Relaxed structures from a DFT study of Bi on Hf's site in HfZrO4 (P-1)

They can include metastable forms and reference structures, such as a clean host or a free molecule. Learned potentials proposed many of the starting structures, and made any amorphous part.

A periodic cell (BiHf11O48Zr12, net moment 1 μB), relaxed in HSE06:
72
Lattice="-6.0065 5.1987 -5.2178 -6.0416 -5.2094 -5.2139 -3.3502 0.0228 10.493" pbc="T T T"
O -8.528 -0.873 -6.998
Zr -10.262 0.2 -6.691
Hf -7.369 -2.386 -6.293
Hf -7.344 2.816 -6.291
O -9.078 1.741 -6.015
O -10.924 -1.273 -5.294
O -6.319 -3.975 -5.142
O -6.256 1.294 -5.087
O -11.378 1.271 -5.046
O -8.097 -1.741 -4.381
O -8.081 3.474 -4.398
Hf -9.824 -2.814 -4.097
Hf -9.811 2.397 -4.112
Zr -12.051 -0.22 -3.655
Zr -6.939 -0.197 -3.677
O -8.637 0.882 -3.39
O -10.472 -1.343 -2.685
O -5.321 3.848 -2.7
O -5.389 -1.29 -2.633
O -10.93 1.353 -2.459
O -5.808 1.356 -2.469
O -5.872 -3.906 -2.389
O -7.669 -0.874 -1.764
O -2.513 -0.864 -1.793
O -7.636 4.32 -1.779
O -12.773 -0.867 -1.747
Zr -14.499 0.213 -1.472
Zr -9.365 0.221 -1.475
Zr -4.232 0.228 -1.488
Hf -6.453 2.816 -1.055
Hf -6.477 -2.383 -1.034
O -8.203 -3.457 -0.758
O -8.179 1.739 -0.769
O -3.061 1.758 -0.797
O -10.024 -1.265 -0.069
O -4.894 -1.26 -0.069
O -10.486 1.273 0.157
O -5.36 1.276 0.151
O -7.189 3.474 0.846
O -12.32 -1.749 0.878
O -7.205 -1.728 0.861
Hf -8.933 -2.802 1.138
Hf -8.924 2.407 1.123
Zr -0.887 -0.221 1.543
Zr -11.135 -0.222 1.576
Zr -6.025 -0.2 1.562
O -7.772 -4.338 1.837
O -7.744 0.889 1.84
O -2.61 0.877 1.826
O -12.881 0.791 1.882
O -9.574 -1.332 2.543
O -4.442 -1.335 2.526
O -9.556 3.881 2.554
O -10.066 -3.832 2.773
O -10.048 1.371 2.778
O -4.914 1.357 2.766
O -6.745 -0.85 3.474
Zr -3.325 0.239 3.735
Zr -8.468 0.258 3.747
Hf -5.527 -2.363 4.138
Hf -5.558 2.827 4.182
O -7.272 -3.456 4.399
O -7.288 1.758 4.467
O -9.188 -1.18 5.139
O -3.963 -1.246 5.133
O -9.105 3.949 5.172
O -4.466 1.29 5.379
O -6.178 -1.727 6.063
Bi -7.994 -2.764 6.358
Hf -8.027 2.411 6.374
Zr -5.108 -0.161 6.806
O -6.865 0.868 7.074

A periodic cell (BiHf11O48Zr12, charge +1), relaxed in DD-RSH-CAM:
72
Lattice="-6.0065 5.1987 -5.2178 -6.0416 -5.2094 -5.2139 -3.3502 0.0228 10.493" pbc="T T T"
O -8.564 -0.888 -7.06
Zr -10.27 0.201 -6.697
Hf -7.39 -2.375 -6.316
Hf -7.36 2.798 -6.307
O -9.066 1.695 -5.991
O -10.935 -1.281 -5.314
O -6.242 -3.92 -5.066
O -11.381 1.261 -5.062
O -6.242 1.264 -5.097
O -8.12 -1.697 -4.443
O -8.108 3.487 -4.431
Hf -9.823 -2.816 -4.099
Hf -9.817 2.387 -4.124
Zr -12.06 -0.228 -3.666
Zr -6.951 -0.2 -3.697
O -8.624 0.899 -3.371
O -5.35 -1.384 -2.749
O -10.485 -1.341 -2.698
O -5.348 3.844 -2.719
O -10.924 1.346 -2.456
O -5.789 1.321 -2.468
O -5.817 -3.87 -2.448
O -12.796 -0.894 -1.783
O -7.639 -0.887 -1.81
O -2.535 -0.903 -1.832
O -7.655 4.298 -1.807
Zr -14.494 0.191 -1.48
Zr -9.355 0.217 -1.483
Zr -4.211 0.23 -1.494
Hf -6.458 2.805 -1.059
Hf -6.492 -2.398 -1.045
O -8.168 1.71 -0.751
O -3.022 1.707 -0.769
O -8.188 -3.494 -0.735
O -10.036 -1.262 -0.079
O -4.919 -1.268 -0.119
O -10.481 1.278 0.154
O -5.338 1.279 0.152
O -12.357 -1.696 0.836
O -7.226 -1.704 0.82
O -7.216 3.504 0.807
Hf -8.929 -2.806 1.139
Hf -8.92 2.398 1.121
Zr -11.145 -0.212 1.549
Zr -6.031 -0.206 1.543
Zr -0.918 -0.244 1.545
O -7.746 -4.301 1.881
O -12.885 0.907 1.884
O -7.723 0.912 1.866
O -2.59 0.906 1.856
O -9.607 -1.329 2.533
O -4.463 -1.337 2.503
O -9.575 3.881 2.534
O -10.061 -3.856 2.804
O -10.035 1.359 2.774
O -4.899 1.35 2.772
O -6.767 -0.887 3.431
Zr -3.336 0.235 3.734
Zr -8.45 0.25 3.734
Hf -5.544 -2.373 4.131
Hf -5.559 2.825 4.177
O -7.286 -3.473 4.483
O -7.272 1.729 4.487
O -4.04 -1.256 5.131
O -9.134 -1.258 5.151
O -9.148 3.952 5.151
O -4.453 1.293 5.395
O -6.308 -1.712 6.05
Bi -8.038 -2.778 6.337
Hf -8.025 2.405 6.36
Zr -5.129 -0.171 6.802
O -6.835 0.912 7.105

A periodic cell (BiHf11O48Zr12, charge -1), relaxed in DD-RSH-CAM:
72
Lattice="-6.0065 5.1987 -5.2178 -6.0416 -5.2094 -5.2139 -3.3502 0.0228 10.493" pbc="T T T"
O -8.543 -0.921 -7.006
Zr -10.25 0.201 -6.699
Hf -7.367 -2.401 -6.283
Hf -7.341 2.827 -6.285
O -9.057 1.721 -5.985
O -10.938 -1.272 -5.305
O -6.364 -4.025 -5.191
O -6.247 1.319 -5.067
O -11.355 1.279 -5.02
O -8.113 -1.734 -4.383
O -8.088 3.506 -4.421
Hf -9.822 -2.818 -4.097
Hf -9.801 2.4 -4.103
Zr -12.054 -0.218 -3.658
Zr -6.941 -0.203 -3.665
O -8.611 0.911 -3.358
O -10.496 -1.343 -2.699
O -5.328 3.861 -2.713
O -5.452 -1.198 -2.555
O -10.906 1.345 -2.451
O -5.797 1.386 -2.461
O -5.891 -3.945 -2.331
O -12.797 -0.899 -1.777
O -7.744 -0.925 -1.789
O -2.537 -0.89 -1.819
O -7.657 4.286 -1.814
Zr -14.499 0.231 -1.472
Zr -9.366 0.22 -1.471
Zr -4.244 0.224 -1.487
Hf -6.458 2.827 -1.063
Hf -6.475 -2.375 -1.041
O -3.068 1.748 -0.775
O -8.193 -3.478 -0.738
O -8.157 1.708 -0.743
O -10.046 -1.272 -0.085
O -4.895 -1.265 -0.05
O -10.47 1.276 0.174
O -5.36 1.272 0.161
O -7.222 -1.701 0.833
O -7.195 3.492 0.823
O -12.33 -1.738 0.851
Hf -8.935 -2.803 1.13
Hf -8.918 2.411 1.122
Zr -0.875 -0.2 1.533
Zr -11.143 -0.235 1.589
Zr -6.032 -0.202 1.568
O -7.761 -4.326 1.838
O -2.599 0.893 1.843
O -12.833 0.774 1.927
O -7.727 0.913 1.862
O -9.578 -1.33 2.526
O -4.462 -1.333 2.527
O -9.571 3.887 2.547
O -10.044 -3.82 2.755
O -10.036 1.374 2.793
O -4.902 1.35 2.772
O -6.772 -0.871 3.449
Zr -3.312 0.236 3.733
Zr -8.481 0.264 3.75
Hf -5.531 -2.359 4.139
Hf -5.568 2.825 4.174
O -7.234 -3.498 4.381
O -7.275 1.726 4.492
O -3.909 -1.249 5.111
O -9.262 -1.126 5.102
O -9.098 3.936 5.164
O -4.459 1.287 5.377
O -6.134 -1.671 6.006
Bi -7.966 -2.756 6.373
Hf -8.027 2.414 6.38
Zr -5.105 -0.16 6.801
O -6.852 0.888 7.1

A periodic cell (BiHf11O48Zr12, net moment 1 μB), relaxed in DD-RSH-CAM:
72
Lattice="-6.0065 5.1987 -5.2178 -6.0416 -5.2094 -5.2139 -3.3502 0.0228 10.493" pbc="T T T"
O -8.547 -0.899 -7.025
Zr -10.258 0.2 -6.69
Hf -7.373 -2.386 -6.294
Hf -7.348 2.816 -6.291
O -9.062 1.715 -5.988
O -10.936 -1.275 -5.304
O -6.301 -3.969 -5.13
O -6.245 1.297 -5.078
O -11.365 1.272 -5.035
O -8.113 -1.717 -4.406
O -8.095 3.498 -4.421
Hf -9.821 -2.816 -4.096
Hf -9.806 2.396 -4.11
Zr -12.055 -0.22 -3.657
Zr -6.943 -0.199 -3.679
O -8.618 0.905 -3.364
O -10.487 -1.341 -2.694
O -5.335 3.852 -2.709
O -5.399 -1.288 -2.645
O -5.792 1.353 -2.46
O -5.858 -3.913 -2.377
O -10.914 1.349 -2.448
O -12.79 -0.891 -1.773
O -7.685 -0.898 -1.791
O -2.531 -0.889 -1.818
O -7.653 4.296 -1.804
Zr -14.493 0.213 -1.471
Zr -9.358 0.221 -1.474
Zr -4.228 0.227 -1.487
Hf -6.457 2.816 -1.057
Hf -6.481 -2.384 -1.037
O -3.044 1.732 -0.772
O -8.189 -3.482 -0.735
O -8.164 1.715 -0.745
O -10.037 -1.266 -0.079
O -4.905 -1.264 -0.079
O -10.473 1.276 0.168
O -5.347 1.277 0.161
O -7.22 -1.704 0.835
O -7.203 3.499 0.821
O -12.337 -1.722 0.851
Hf -8.929 -2.802 1.139
Hf -8.919 2.407 1.124
Zr -0.891 -0.22 1.543
Zr -11.141 -0.223 1.574
Zr -6.031 -0.202 1.559
O -7.754 -4.314 1.862
O -12.862 0.826 1.908
O -7.726 0.913 1.865
O -2.592 0.9 1.852
O -9.59 -1.329 2.532
O -4.459 -1.333 2.518
O -9.571 3.886 2.545
O -10.051 -3.837 2.781
O -10.033 1.368 2.787
O -4.898 1.353 2.775
O -6.763 -0.873 3.447
Zr -3.321 0.237 3.737
Zr -8.463 0.257 3.749
Hf -5.532 -2.362 4.138
Hf -5.562 2.826 4.181
O -7.259 -3.479 4.429
O -7.275 1.734 4.49
O -3.974 -1.25 5.124
O -9.2 -1.182 5.128
O -9.119 3.948 5.162
O -4.454 1.293 5.39
O -6.205 -1.696 6.036
Bi -7.988 -2.765 6.355
Hf -8.025 2.412 6.375
Zr -5.114 -0.162 6.805
O -6.845 0.896 7.102
